Relaxed structures from a DFT study of these cases:
- (cyclopentadienyl)tris(dimethylamido)hafnium adsorbed on a full inhibitor layer of pivalic acid (bound by tBuCOOH → C5H9O2* + ½ H2; 3.8 per nm²) on bare Ru(0001)
- the reaction HfCp(NMe2)3 → C11H22HfN3* + H* (by C-H scission; HfCp(NMe2)3 = (cyclopentadienyl)tris(dimethylamido)hafnium) at a full inhibitor layer of pivalic acid (bound by tBuCOOH → C5H9O2* + ½ H2; 3.8 per nm²) on bare Ru(0001)
- the reaction [C5H9O2]* + HfCp(NMe2)3 → NMe2* + [C5H9O2]Hf(C5H5)(NMe2)2* (HfCp(NMe2)3 = (cyclopentadienyl)tris(dimethylamido)hafnium) at a full inhibitor layer of pivalic acid (bound by tBuCOOH → C5H9O2* + ½ H2; 3.8 per nm²) on bare Ru(0001)
- the reaction HfCp(NMe2)3 → Hf(C5H5)(NMe2)2* + NMe2* (HfCp(NMe2)3 = (cyclopentadienyl)tris(dimethylamido)hafnium) at a full inhibitor layer of pivalic acid (bound by tBuCOOH → C5H9O2* + ½ H2; 3.8 per nm²) on bare Ru(0001)
- (cyclopentadienyl)tris(dimethylamido)hafnium adsorbed on a full inhibitor layer of pivalic acid (bound by tBuCOOH → C5H9O2* + ½ H2; 3.8 per nm²), less one molecule per cell, on bare Ru(0001)
- the reaction HfCp(NMe2)3 → C11H22HfN3* + H* (by C-H scission; HfCp(NMe2)3 = (cyclopentadienyl)tris(dimethylamido)hafnium) at a full inhibitor layer of pivalic acid (bound by tBuCOOH → C5H9O2* + ½ H2; 3.8 per nm²), less one molecule per cell, on bare Ru(0001)
- the reaction HfCp(NMe2)3 → Hf(C5H5)(NMe2)2* + NMe2* (HfCp(NMe2)3 = (cyclopentadienyl)tris(dimethylamido)hafnium) at a full inhibitor layer of pivalic acid (bound by tBuCOOH → C5H9O2* + ½ H2; 3.8 per nm²), less one molecule per cell, on bare Ru(0001)
- the reaction [C5H9O2]* + HfCp(NMe2)3 → NMe2* + [C5H9O2]Hf(C5H5)(NMe2)2* (HfCp(NMe2)3 = (cyclopentadienyl)tris(dimethylamido)hafnium) at a full inhibitor layer of pivalic acid (bound by tBuCOOH → C5H9O2* + ½ H2; 3.8 per nm²), less one molecule per cell, on bare Ru(0001)

They can include metastable forms and reference structures, such as a clean host or a free molecule. Learned potentials proposed many of the starting structures, and made any amorphous part.

A slab (C41H77HfN3O12Ru100), relaxed in r2SCAN+rVV10 with the first 50 atoms held:
234
Lattice="13.485 0 0 -6.7425 11.6784 0 0 0 32.5" pbc="T T F"
Ru 0 1.557 6
Ru 2.697 1.557 6
Ru 5.394 1.557 6
Ru 8.091 1.557 6
Ru 10.788 1.557 6
Ru -1.349 3.893 6
Ru 1.348 3.893 6
Ru 4.045 3.893 6
Ru 6.742 3.893 6
Ru 9.439 3.893 6
Ru -2.697 6.229 6
Ru 0 6.229 6
Ru 2.697 6.229 6
Ru 5.394 6.229 6
Ru 8.091 6.229 6
Ru -4.046 8.564 6
Ru -1.349 8.564 6
Ru 1.348 8.564 6
Ru 4.045 8.564 6
Ru 6.742 8.564 6
Ru -5.394 10.9 6
Ru -2.697 10.9 6
Ru 0 10.9 6
Ru 2.697 10.9 6
Ru 5.394 10.9 6
Ru 1.348 0.779 8.126
Ru 4.045 0.779 8.126
Ru 6.742 0.779 8.126
Ru 9.439 0.779 8.126
Ru 12.136 0.779 8.126
Ru 0 3.114 8.126
Ru 2.697 3.114 8.126
Ru 5.394 3.114 8.126
Ru 8.091 3.114 8.126
Ru 10.788 3.114 8.126
Ru -1.349 5.45 8.126
Ru 1.348 5.45 8.126
Ru 4.045 5.45 8.126
Ru 6.742 5.45 8.126
Ru 9.439 5.45 8.126
Ru -2.697 7.786 8.126
Ru 0 7.786 8.126
Ru 2.697 7.786 8.126
Ru 5.394 7.786 8.126
Ru 8.091 7.786 8.126
Ru -4.046 10.121 8.126
Ru -1.349 10.121 8.126
Ru 1.348 10.121 8.126
Ru 4.045 10.121 8.126
Ru 6.742 10.121 8.126
Ru 8.089 1.549 10.245
Ru 4.042 3.894 10.25
Ru 6.742 3.898 10.238
Ru -2.703 6.233 10.242
Ru 5.39 6.225 10.236
Ru 2.693 10.899 10.246
Ru -0.007 1.553 10.255
Ru 2.698 1.561 10.253
Ru 5.4 1.561 10.257
Ru 10.788 1.555 10.261
Ru -1.352 3.888 10.265
Ru 1.351 3.888 10.254
Ru 9.448 3.89 10.258
Ru -0.001 6.225 10.262
Ru 2.698 6.235 10.255
Ru 8.087 6.237 10.259
Ru -4.043 8.566 10.278
Ru -1.35 8.565 10.258
Ru 1.352 8.574 10.269
Ru 4.035 8.563 10.252
Ru 6.746 8.562 10.265
Ru -5.394 10.895 10.254
Ru -2.701 10.895 10.257
Ru 0.004 10.903 10.28
Ru 5.399 10.896 10.26
Ru 1.35 0.786 12.313
Ru 4.037 0.808 12.263
Ru 6.716 0.814 12.341
Ru 9.413 0.77 12.267
Ru 12.113 0.763 12.317
Ru 0.04 3.131 12.299
Ru 2.7 3.095 12.279
Ru 5.421 3.146 12.295
Ru 8.106 3.133 12.265
Ru -1.352 5.441 12.307
Ru 1.329 5.443 12.305
Ru 4.015 5.448 12.31
Ru 9.432 5.4 12.262
Ru 6.761 5.459 12.275
Ru 0.007 7.739 12.273
Ru -2.688 7.753 12.32
Ru 2.721 7.777 12.338
Ru 5.419 7.806 12.273
Ru -1.344 10.105 12.313
Ru 4.066 10.108 12.28
Ru 6.707 10.087 12.281
Ru -4.059 10.151 12.339
Ru 10.787 3.097 12.35
Ru 8.104 7.762 12.354
Ru 1.335 10.133 12.358
H -0.001 4.677 13.418
O 1.361 0.592 14.38
O 11.773 0.758 14.408
O 6.22 0.988 14.419
O 5.748 3.178 14.364
O 3.781 5.544 14.406
O -2.841 7.385 14.398
O 3.186 7.705 14.414
O -1.197 9.903 14.39
O 10.819 2.786 14.474
O 8.405 7.429 14.454
O 1.045 10.022 14.455
O -4.217 10.351 14.453
C 5.793 2.052 14.943
C -3.953 7.108 14.932
H 8.644 0.587 15
C 11.063 1.645 14.963
C 3.647 6.668 14.97
C -0.086 9.776 14.971
C -4.948 11.24 14.972
H 9.161 4.395 15.054
H -0.346 7.218 15.194
H 6.119 10.355 15.4
H 3.169 1.756 15.491
H 8.513 2.278 15.516
H 7.693 5.29 15.456
H 1.347 7.662 15.478
H 3.678 3.433 15.63
H -2.146 5.082 15.729
H 6.21 7.092 15.696
H 7.3 9.059 15.665
C 8.831 1.282 15.825
C 8.67 4.995 15.826
H 5.723 5.403 15.774
C 0.356 7.642 15.921
H 3.68 10.811 15.916
C 3.714 2.461 16.122
C 6.867 9.963 16.096
C 10.306 1.26 16.239
C 9.533 6.211 16.183
H 4.498 8.89 16.234
H -2.124 11.598 16.187
H -0.062 1.058 16.27
C 5.163 1.999 16.331
C 5.647 6.362 16.283
H -2.195 8.681 16.283
C -0.075 9.063 16.331
C 4.181 6.768 16.399
C -5.516 10.996 16.367
C -2.544 5.731 16.514
H -1.865 6.565 16.643
H 8.218 0.95 16.667
H 8.536 4.366 16.71
C 3.909 11.535 16.698
C 5.178 0.581 16.849
H 0.361 6.995 16.799
H -3.956 9.594 16.837
H 1.859 9.908 16.773
H 6.198 0.207 16.899
C 0.659 0.605 16.949
H 5.987 3.927 16.931
C 4.078 8.178 16.938
H 10.436 3.276 17.02
H 0.354 4.696 17.013
H 3.523 4.779 17.01
C -1.439 9.005 16.993
H 6.373 9.707 17.036
H 4.96 11.444 16.952
H 1.464 1.321 17.123
H 3.206 2.522 17.09
H 8.029 7.469 17.149
H 3.044 8.449 17.12
C 5.89 2.917 17.315
C 3.427 5.813 17.324
H 2.367 6.068 17.349
H 6.1 6.288 17.275
C 0.94 9.663 17.293
C -4.509 10.388 17.328
C 10.548 2.255 17.368
C 8.947 6.94 17.397
H -1.731 9.967 17.4
H 6.889 2.538 17.54
H -2.573 5.164 17.45
H 0.11 2.94 17.604
H 3.318 11.289 17.584
H -3.804 11.134 17.692
H 11.548 2.133 17.793
C 0.143 3.998 17.819
H -3.826 7.658 17.804
H -1.4 8.3 17.829
H 0.557 10.569 17.767
H 0.178 0.401 17.908
H 4.745 0.546 17.853
H 4.625 8.251 17.884
H 1.161 8.948 18.093
H 9.814 2.072 18.161
H 8.719 6.205 18.176
H -5.036 9.962 18.188
H 5.322 2.958 18.251
H 3.828 5.906 18.339
H -0.849 6.367 18.774
H 0.921 6.256 18.865
N -0.091 4.412 19.042
C -0.015 5.859 19.265
H 5.59 11.415 19.358
H 11.18 0.927 19.944
H -5.516 11.637 19.908
H 2.094 3.198 20
C 12.093 0.392 20.204
H 9.936 2.996 20.276
H -0.045 6.079 20.332
H -2.689 5.522 20.392
N -0.297 1.306 20.492
H 2.813 4.664 20.666
C 0.907 0.538 20.783
Hf -0.477 3.297 20.857
C 2.365 3.698 20.939
H 1.731 1.186 21.079
C 10.527 3.42 21.075
C -2.496 4.759 21.132
H 5.143 11.421 21.068
H 3.142 3.086 21.418
H -6.016 11.507 21.602
N 1.21 3.874 21.813
C 10.987 2.747 22.229
C -1.75 4.912 22.321
H 10.815 1.71 22.469
H -1.253 5.813 22.649
H 2.056 5.492 22.866
C -1.739 3.663 22.995
C 1.597 4.509 23.049
H 2.337 3.905 23.593
H 0.736 4.653 23.7
H -1.249 3.446 23.931

A slab (C41H77HfN3O12Ru100, net moment 0.6 μB), relaxed in r2SCAN+rVV10 with the first 50 atoms held:
234
Lattice="13.485 0 0 -6.7425 11.6784 0 0 0 32.5" pbc="T T F"
Ru 0 1.557 6
Ru 2.697 1.557 6
Ru 5.394 1.557 6
Ru 8.091 1.557 6
Ru 10.788 1.557 6
Ru -1.349 3.893 6
Ru 1.348 3.893 6
Ru 4.045 3.893 6
Ru 6.742 3.893 6
Ru 9.439 3.893 6
Ru -2.697 6.229 6
Ru 0 6.229 6
Ru 2.697 6.229 6
Ru 5.394 6.229 6
Ru 8.091 6.229 6
Ru -4.046 8.564 6
Ru -1.349 8.564 6
Ru 1.348 8.564 6
Ru 4.045 8.564 6
Ru 6.742 8.564 6
Ru -5.394 10.9 6
Ru -2.697 10.9 6
Ru 0 10.9 6
Ru 2.697 10.9 6
Ru 5.394 10.9 6
Ru 1.348 0.779 8.126
Ru 4.045 0.779 8.126
Ru 6.742 0.779 8.126
Ru 9.439 0.779 8.126
Ru 12.136 0.779 8.126
Ru 0 3.114 8.126
Ru 2.697 3.114 8.126
Ru 5.394 3.114 8.126
Ru 8.091 3.114 8.126
Ru 10.788 3.114 8.126
Ru -1.349 5.45 8.126
Ru 1.348 5.45 8.126
Ru 4.045 5.45 8.126
Ru 6.742 5.45 8.126
Ru 9.439 5.45 8.126
Ru -2.697 7.786 8.126
Ru 0 7.786 8.126
Ru 2.697 7.786 8.126
Ru 5.394 7.786 8.126
Ru 8.091 7.786 8.126
Ru -4.046 10.121 8.126
Ru -1.349 10.121 8.126
Ru 1.348 10.121 8.126
Ru 4.045 10.121 8.126
Ru 6.742 10.121 8.126
Ru 8.089 1.549 10.245
Ru 4.042 3.894 10.249
Ru 6.742 3.898 10.238
Ru -2.703 6.233 10.242
Ru 5.39 6.225 10.237
Ru 2.693 10.898 10.247
Ru -0.007 1.553 10.254
Ru 2.698 1.561 10.253
Ru 5.4 1.561 10.257
Ru 10.787 1.555 10.26
Ru -1.352 3.888 10.265
Ru 1.351 3.888 10.254
Ru 9.447 3.89 10.258
Ru -0.001 6.225 10.262
Ru 2.698 6.235 10.254
Ru 8.087 6.237 10.259
Ru -4.043 8.566 10.279
Ru -1.351 8.565 10.258
Ru 1.352 8.574 10.268
Ru 4.035 8.563 10.252
Ru 6.746 8.562 10.265
Ru -5.394 10.895 10.255
Ru -2.701 10.895 10.258
Ru 0.003 10.902 10.279
Ru 5.4 10.895 10.259
Ru 1.35 0.786 12.312
Ru 4.037 0.808 12.263
Ru 6.716 0.813 12.34
Ru 9.413 0.769 12.268
Ru 12.113 0.763 12.314
Ru 0.04 3.132 12.298
Ru 2.701 3.095 12.28
Ru 5.421 3.145 12.295
Ru 8.106 3.133 12.265
Ru 10.787 3.096 12.349
Ru -1.352 5.441 12.307
Ru 1.329 5.443 12.305
Ru 4.014 5.449 12.31
Ru 9.432 5.4 12.262
Ru 6.76 5.459 12.276
Ru 0.007 7.739 12.274
Ru -2.688 7.753 12.32
Ru 2.722 7.778 12.337
Ru 5.418 7.806 12.273
Ru -1.343 10.104 12.313
Ru 4.066 10.108 12.28
Ru 6.707 10.087 12.281
Ru -4.06 10.152 12.34
Ru 8.104 7.762 12.354
Ru 1.334 10.132 12.357
H -0.001 4.677 13.416
O 1.358 0.596 14.376
O 11.775 0.756 14.4
O 6.223 0.986 14.414
O 5.751 3.176 14.361
O 3.769 5.544 14.4
O -2.84 7.381 14.393
O 8.406 7.43 14.449
O 3.188 7.709 14.41
O -1.195 9.898 14.387
O 10.823 2.784 14.466
O 1.046 10.015 14.45
O -4.22 10.356 14.452
C 5.798 2.049 14.942
C -3.952 7.107 14.93
H 8.657 0.58 14.982
C 11.066 1.644 14.957
C 3.643 6.669 14.967
C -0.084 9.768 14.969
C -4.949 11.246 14.973
H 9.164 4.395 15.055
H -0.348 7.209 15.2
H 6.123 10.357 15.409
H 3.18 1.742 15.505
H 8.516 2.271 15.499
H 7.693 5.291 15.451
H 1.346 7.651 15.482
H 3.683 3.421 15.638
H -2.144 5.086 15.739
H 6.207 7.075 15.678
H 7.307 9.064 15.676
C 8.837 1.276 15.808
C 8.669 4.997 15.824
H 5.713 5.388 15.763
C 0.354 7.634 15.924
H 3.693 10.809 15.916
C 3.726 2.451 16.132
C 6.873 9.969 16.103
C 10.309 1.26 16.231
C 9.531 6.214 16.183
H 4.522 8.883 16.236
H -2.103 11.593 16.191
H -0.069 1.065 16.277
C 5.177 1.995 16.333
C 5.644 6.348 16.27
H -2.194 8.683 16.286
C -0.073 9.058 16.33
C 4.181 6.763 16.394
C -5.513 11.007 16.37
C -2.547 5.735 16.521
H 8.221 0.94 16.645
H 8.533 4.371 16.709
H -1.869 6.569 16.654
C 3.914 11.538 16.697
C 5.201 0.576 16.849
H 0.359 6.99 16.806
H -3.952 9.607 16.848
H 1.864 9.901 16.766
H 6.222 0.206 16.895
H 5.983 3.929 16.936
C 4.093 8.173 16.937
C 0.658 0.615 16.95
H 10.421 3.279 17.005
H 3.479 4.783 16.989
C -1.436 9.005 16.995
H 6.382 9.717 17.045
H 4.963 11.452 16.962
H 1.458 1.337 17.119
H 3.222 2.512 17.102
H 0.389 4.69 17.102
H 8.023 7.475 17.141
H 3.063 8.456 17.12
C 5.905 2.916 17.314
C 3.422 5.814 17.322
H 6.103 6.276 17.26
C 0.947 9.656 17.289
C -4.502 10.407 17.331
C 10.54 2.26 17.357
H 2.371 6.1 17.378
C 8.94 6.946 17.392
H -1.724 9.968 17.403
H 6.911 2.547 17.524
H -2.577 5.167 17.456
H 3.316 11.293 17.579
H 0.122 2.942 17.711
H -3.796 11.156 17.684
H 11.539 2.151 17.787
H -3.834 7.664 17.801
H -1.397 8.299 17.83
H 0.567 10.56 17.767
H 0.184 0.411 17.913
H 4.773 0.54 17.856
C 0.16 4.002 17.91
H 4.641 8.235 17.882
H 9.805 2.073 18.147
H 1.171 8.938 18.085
H 8.71 6.213 18.172
H -5.026 9.993 18.199
H 5.348 2.942 18.256
H 3.849 5.879 18.328
H -0.826 6.402 18.796
H 0.937 6.269 18.963
N -0.107 4.44 19.136
C -0.02 5.889 19.329
H 5.57 11.48 19.39
H 1.181 0.068 19.964
H 11.125 0.968 19.957
C 12.043 0.45 20.234
H 9.87 3.063 20.17
H 2.075 3.361 20.218
H -2.766 5.591 20.343
H -0.093 6.134 20.39
N -0.372 1.383 20.545
C 0.844 0.639 20.839
Hf -0.577 3.373 20.927
C 10.414 3.486 21.002
H 2.727 4.802 20.998
H 1.655 1.3 21.142
C -2.618 4.826 21.091
H 5.087 11.471 21.09
C 2.271 3.82 21.194
H 3.019 3.198 21.705
H -6.066 11.599 21.655
N 1.054 3.95 21.986
C 10.806 2.81 22.18
C -1.942 4.976 22.322
H 10.624 1.771 22.407
H -1.466 5.877 22.68
C -1.969 3.725 22.991
H 1.807 5.553 23.131
C 1.344 4.562 23.26
H 2.049 3.955 23.845
H 0.439 4.688 23.851
H -1.533 3.506 23.954

A slab (C36H68HfN3O10Ru100), relaxed in r2SCAN+rVV10 with the first 50 atoms held:
218
Lattice="13.485 0 0 -6.7425 11.6784 0 0 0 30" pbc="T T F"
Ru 0 1.557 6
Ru 2.697 1.557 6
Ru 5.394 1.557 6
Ru 8.091 1.557 6
Ru 10.788 1.557 6
Ru -1.349 3.893 6
Ru 1.348 3.893 6
Ru 4.045 3.893 6
Ru 6.742 3.893 6
Ru 9.439 3.893 6
Ru -2.697 6.229 6
Ru 0 6.229 6
Ru 2.697 6.229 6
Ru 5.394 6.229 6
Ru 8.091 6.229 6
Ru -4.046 8.564 6
Ru -1.349 8.564 6
Ru 1.348 8.564 6
Ru 4.045 8.564 6
Ru 6.742 8.564 6
Ru -5.394 10.9 6
Ru -2.697 10.9 6
Ru 0 10.9 6
Ru 2.697 10.9 6
Ru 5.394 10.9 6
Ru 1.348 0.779 8.126
Ru 4.045 0.779 8.126
Ru 6.742 0.779 8.126
Ru 9.439 0.779 8.126
Ru 12.136 0.779 8.126
Ru 0 3.114 8.126
Ru 2.697 3.114 8.126
Ru 5.394 3.114 8.126
Ru 8.091 3.114 8.126
Ru 10.788 3.114 8.126
Ru -1.349 5.45 8.126
Ru 1.348 5.45 8.126
Ru 4.045 5.45 8.126
Ru 6.742 5.45 8.126
Ru 9.439 5.45 8.126
Ru -2.697 7.786 8.126
Ru 0 7.786 8.126
Ru 2.697 7.786 8.126
Ru 5.394 7.786 8.126
Ru 8.091 7.786 8.126
Ru -4.046 10.121 8.126
Ru -1.349 10.121 8.126
Ru 1.348 10.121 8.126
Ru 4.045 10.121 8.126
Ru 6.742 10.121 8.126
Ru 8.093 1.556 10.244
Ru 4.04 3.898 10.248
Ru 6.747 3.905 10.241
Ru 5.391 6.229 10.234
Ru 8.087 6.235 10.246
Ru 6.734 8.568 10.248
Ru 2.702 10.898 10.242
Ru -0.004 1.56 10.26
Ru 2.698 1.557 10.266
Ru 5.393 1.558 10.254
Ru 10.794 1.558 10.258
Ru -1.348 3.896 10.262
Ru 1.35 3.892 10.258
Ru 9.446 3.891 10.256
Ru -2.692 6.238 10.255
Ru -0.003 6.229 10.257
Ru 2.7 6.231 10.256
Ru -4.04 8.57 10.275
Ru -1.356 8.565 10.274
Ru 1.348 8.562 10.255
Ru 4.037 8.562 10.255
Ru -5.39 10.902 10.262
Ru -2.704 10.899 10.281
Ru -0.002 10.894 10.263
Ru 5.397 10.898 10.259
Ru 1.342 0.788 12.33
Ru 4.08 0.832 12.335
Ru 6.776 0.792 12.27
Ru 9.41 0.777 12.263
Ru 12.112 0.768 12.323
Ru 5.429 3.13 12.287
Ru 8.095 3.113 12.268
Ru 10.793 3.105 12.341
Ru 0.033 3.158 12.29
Ru 2.669 3.157 12.288
Ru -1.319 5.44 12.297
Ru 1.356 5.446 12.309
Ru 9.444 5.413 12.265
Ru 4.028 5.466 12.298
Ru 6.736 5.459 12.274
Ru 0.013 7.727 12.289
Ru 2.703 7.756 12.303
Ru 5.362 7.783 12.295
Ru 8.072 7.778 12.297
Ru -4.065 10.147 12.343
Ru -1.322 10.117 12.326
Ru 1.353 10.127 12.33
Ru 4.053 10.082 12.282
Ru 6.697 10.093 12.282
Ru -2.724 7.744 12.369
O 5.551 2.991 14.338
O 1.329 0.561 14.398
O 11.647 0.736 14.396
O 4.258 1.159 14.435
O 10.833 2.819 14.427
O 8.126 7.594 14.351
O -1.086 10.027 14.397
O 1.158 10.028 14.409
O -4.268 10.31 14.423
O -3.132 7.373 14.472
C 9.187 7.232 14.945
C 0.031 9.807 14.948
C 11.022 1.684 14.957
C 4.821 2.162 14.959
H 9.547 4.621 15.03
H 7.799 4.982 15.003
C -4.989 11.192 14.972
H -0.749 7.316 15.236
H 1.031 7.402 15.275
H 8.559 0.616 15.367
H 5.984 10.607 15.392
H 8.52 2.38 15.503
H 6.975 9.133 15.486
H 3.227 4.09 15.591
C 8.703 4.988 15.621
C 0.117 7.594 15.846
H 2.367 2.58 15.921
C 8.83 1.464 16.004
C 6.68 10.041 16.012
C 8.965 6.388 16.201
H 3.723 10.957 16.197
C 10.342 1.443 16.307
C 3.15 3.247 16.285
H 6.836 6.822 16.344
C 0.033 9.071 16.279
C 4.504 2.522 16.4
H 8.545 4.294 16.448
H 5.636 4.381 16.394
H -2.117 9.07 16.409
C -5.562 10.892 16.358
H 0.122 1.112 16.483
H -2.406 6.045 16.549
H 2.168 9.296 16.583
H 3.813 0.51 16.74
H 0.128 6.959 16.734
H -4.262 9.194 16.688
H 10.612 3.538 16.845
H 4.168 5.977 16.847
C 10.682 0.084 16.899
H 8.278 1.369 16.944
H 6.165 9.752 16.932
H 6.525 2.999 17.036
C 5.542 3.472 16.988
H 2.456 6.406 16.968
C 7.715 6.779 16.989
C -1.262 9.312 17.035
C 0.779 0.49 17.091
C -3.296 6.345 17.104
C 1.24 9.432 17.134
H 11.728 0.026 17.18
H 0.771 4.766 17.245
H 3.699 7.639 17.218
C -4.621 10.069 17.226
C 4.403 1.266 17.251
C 10.74 2.553 17.285
H 2.874 3.647 17.263
H -1.346 10.355 17.343
H 5.399 0.855 17.432
H 1.657 1.079 17.354
C 3.44 6.584 17.404
H 7.821 7.735 17.494
H 1.186 10.472 17.465
H 11.785 2.451 17.585
H -3.107 7.318 17.558
H -3.756 10.641 17.555
H 7.542 6.014 17.749
H 3.338 11.607 17.798
H 10.024 5.623 17.908
H -1.281 8.693 17.935
H 0.265 0.231 18.021
H 5.237 3.749 18.001
H 1.262 8.788 18.019
H -5.159 9.738 18.118
H 3.948 1.49 18.219
H 10.124 2.486 18.186
C 0.488 4.686 18.285
H -0.979 6.338 18.548
N 3.459 6.284 18.824
H 5.54 5.892 18.856
H 1.683 2.937 18.989
C -0.44 5.502 18.967
C 0.968 3.718 19.205
H 5.108 7.573 19.168
C 4.791 6.53 19.347
Hf 1.839 5.927 20.05
H -0.237 9.301 20.103
H 2.178 9.578 20.128
C -0.538 5.04 20.302
C 0.325 3.931 20.445
H 4.833 6.343 20.421
H -0.959 7.733 20.5
N 1.143 7.775 20.571
H 3.631 3.781 20.736
C -0.142 8.411 20.745
H 3.192 8.269 20.755
C 2.206 8.734 20.835
H -1.155 5.465 21.079
H 0.487 3.364 21.35
C 3.55 4.178 21.755
N 2.797 5.414 21.769
H -0.283 8.752 21.782
H 2.119 9.152 21.849
H 4.577 4.328 22.12
H 3.087 3.4 22.384
C 2.674 5.953 23.102
H 2.1 6.88 23.085
H 3.661 6.168 23.54
H 2.168 5.25 23.783

A slab (C36H68HfN3O10Ru100), relaxed in r2SCAN+rVV10 with the first 50 atoms held:
218
Lattice="13.485 0 0 -6.7425 11.6784 0 0 0 30" pbc="T T F"
Ru 0 1.557 6
Ru 2.697 1.557 6
Ru 5.394 1.557 6
Ru 8.091 1.557 6
Ru 10.788 1.557 6
Ru -1.349 3.893 6
Ru 1.348 3.893 6
Ru 4.045 3.893 6
Ru 6.742 3.893 6
Ru 9.439 3.893 6
Ru -2.697 6.229 6
Ru 0 6.229 6
Ru 2.697 6.229 6
Ru 5.394 6.229 6
Ru 8.091 6.229 6
Ru -4.046 8.564 6
Ru -1.349 8.564 6
Ru 1.348 8.564 6
Ru 4.045 8.564 6
Ru 6.742 8.564 6
Ru -5.394 10.9 6
Ru -2.697 10.9 6
Ru 0 10.9 6
Ru 2.697 10.9 6
Ru 5.394 10.9 6
Ru 1.348 0.779 8.126
Ru 4.045 0.779 8.126
Ru 6.742 0.779 8.126
Ru 9.439 0.779 8.126
Ru 12.136 0.779 8.126
Ru 0 3.114 8.126
Ru 2.697 3.114 8.126
Ru 5.394 3.114 8.126
Ru 8.091 3.114 8.126
Ru 10.788 3.114 8.126
Ru -1.349 5.45 8.126
Ru 1.348 5.45 8.126
Ru 4.045 5.45 8.126
Ru 6.742 5.45 8.126
Ru 9.439 5.45 8.126
Ru -2.697 7.786 8.126
Ru 0 7.786 8.126
Ru 2.697 7.786 8.126
Ru 5.394 7.786 8.126
Ru 8.091 7.786 8.126
Ru -4.046 10.121 8.126
Ru -1.349 10.121 8.126
Ru 1.348 10.121 8.126
Ru 4.045 10.121 8.126
Ru 6.742 10.121 8.126
Ru 8.093 1.556 10.245
Ru 4.04 3.898 10.248
Ru 6.746 3.905 10.241
Ru 5.392 6.229 10.235
Ru 8.088 6.234 10.246
Ru 6.734 8.567 10.248
Ru 2.702 10.898 10.242
Ru -0.004 1.56 10.26
Ru 2.699 1.556 10.266
Ru 5.394 1.558 10.255
Ru 10.795 1.558 10.259
Ru -1.348 3.896 10.263
Ru 1.349 3.892 10.258
Ru 9.447 3.89 10.256
Ru -2.691 6.238 10.256
Ru -0.003 6.228 10.258
Ru 2.701 6.231 10.256
Ru -4.04 8.57 10.274
Ru -1.357 8.564 10.274
Ru 1.349 8.561 10.255
Ru 4.037 8.562 10.255
Ru -5.39 10.902 10.261
Ru -2.704 10.899 10.282
Ru -0.003 10.895 10.264
Ru 5.397 10.898 10.26
Ru 1.343 0.787 12.33
Ru 4.08 0.832 12.335
Ru 6.777 0.791 12.271
Ru 9.411 0.777 12.263
Ru 12.112 0.768 12.323
Ru 5.429 3.129 12.287
Ru 8.095 3.114 12.268
Ru 10.793 3.105 12.342
Ru 0.033 3.158 12.291
Ru 2.67 3.157 12.288
Ru -1.319 5.44 12.298
Ru 1.357 5.445 12.309
Ru 9.445 5.413 12.266
Ru 4.029 5.465 12.298
Ru 6.736 5.459 12.275
Ru 0.014 7.727 12.289
Ru 2.703 7.756 12.304
Ru 5.362 7.783 12.295
Ru 8.071 7.778 12.296
Ru -4.064 10.146 12.342
Ru -1.32 10.117 12.326
Ru 1.354 10.126 12.329
Ru 4.053 10.081 12.282
Ru 6.697 10.093 12.282
Ru -2.724 7.744 12.368
O 5.563 2.98 14.338
O 8.123 7.597 14.349
O 1.331 0.561 14.397
O 11.647 0.737 14.396
O 4.261 1.155 14.437
O 10.835 2.82 14.429
O -1.085 10.031 14.396
O 1.159 10.023 14.407
O -4.265 10.312 14.422
O -3.135 7.372 14.472
C 9.183 7.234 14.944
C 0.031 9.807 14.947
C 11.024 1.684 14.959
C 4.828 2.156 14.96
H 9.549 4.623 15.035
H 7.8 4.982 14.999
C -4.985 11.194 14.972
H -0.738 7.317 15.226
H 1.041 7.405 15.283
H 8.564 0.621 15.355
H 5.989 10.609 15.396
H 8.52 2.384 15.509
H 6.981 9.136 15.486
H 3.237 4.092 15.61
C 8.701 4.991 15.622
C 0.122 7.595 15.845
H 2.381 2.574 15.919
C 8.832 1.464 16.002
C 6.686 10.042 16.014
C 8.958 6.391 16.201
H 3.729 10.957 16.194
C 10.343 1.442 16.307
C 3.16 3.24 16.293
H 6.829 6.826 16.336
C 0.031 9.073 16.278
C 4.516 2.516 16.404
H 8.539 4.298 16.449
H 5.646 4.377 16.39
H -2.12 9.071 16.394
C -5.556 10.894 16.358
H 0.127 1.112 16.482
H -2.412 6.064 16.554
H 2.164 9.304 16.592
H 0.124 6.96 16.733
H -4.259 9.193 16.688
H 3.819 0.51 16.754
H 10.615 3.538 16.845
C 10.683 0.083 16.899
H 8.278 1.356 16.939
H 4.137 5.978 16.872
H 6.173 9.751 16.935
H 6.537 2.999 17.038
C 5.554 3.47 16.986
H 2.433 6.43 17.012
C 7.705 6.782 16.984
C -1.269 9.307 17.028
C 0.783 0.491 17.092
C -3.306 6.354 17.108
C 1.232 9.44 17.138
H 11.728 0.027 17.185
C -4.612 10.071 17.224
C 4.417 1.264 17.258
C 10.739 2.553 17.286
H 2.881 3.626 17.276
H 0.773 4.747 17.257
H 3.695 7.638 17.278
H -1.355 10.347 17.345
H 5.412 0.846 17.435
H 1.66 1.081 17.358
C 3.422 6.584 17.445
H 7.809 7.738 17.49
H 1.174 10.482 17.463
H -3.743 10.641 17.546
H 11.784 2.448 17.59
H -3.128 7.327 17.567
H 7.529 6.016 17.743
H 3.334 11.602 17.794
H 10.017 5.626 17.907
H -1.294 8.679 17.921
H 0.267 0.23 18.02
H 5.247 3.749 17.998
H 1.251 8.8 18.026
H -5.145 9.746 18.122
H 3.969 1.493 18.229
H 10.121 2.489 18.186
C 0.479 4.669 18.294
H -0.993 6.319 18.537
H 5.522 5.845 18.866
N 3.445 6.256 18.858
H 1.672 2.926 19.015
C -0.458 5.485 18.963
C 0.952 3.704 19.221
H 5.105 7.52 19.223
C 4.782 6.476 19.378
Hf 1.812 5.919 20.068
H -0.265 9.298 20.07
H 2.146 9.59 20.078
C -0.567 5.027 20.299
H 4.828 6.263 20.447
C 0.298 3.921 20.455
H -0.974 7.732 20.496
N 1.127 7.784 20.544
H 3.176 8.29 20.699
C -0.158 8.417 20.722
H 3.567 3.753 20.817
C 2.189 8.751 20.789
H -1.19 5.455 21.07
H 0.452 3.357 21.363
C 3.488 4.179 21.823
N 2.756 5.428 21.801
H -0.29 8.77 21.756
H 2.112 9.175 21.801
H 4.515 4.322 22.19
H 3.01 3.426 22.471
C 2.651 6.011 23.117
H 2.087 6.944 23.076
H 3.643 6.228 23.541
H 2.142 5.337 23.825
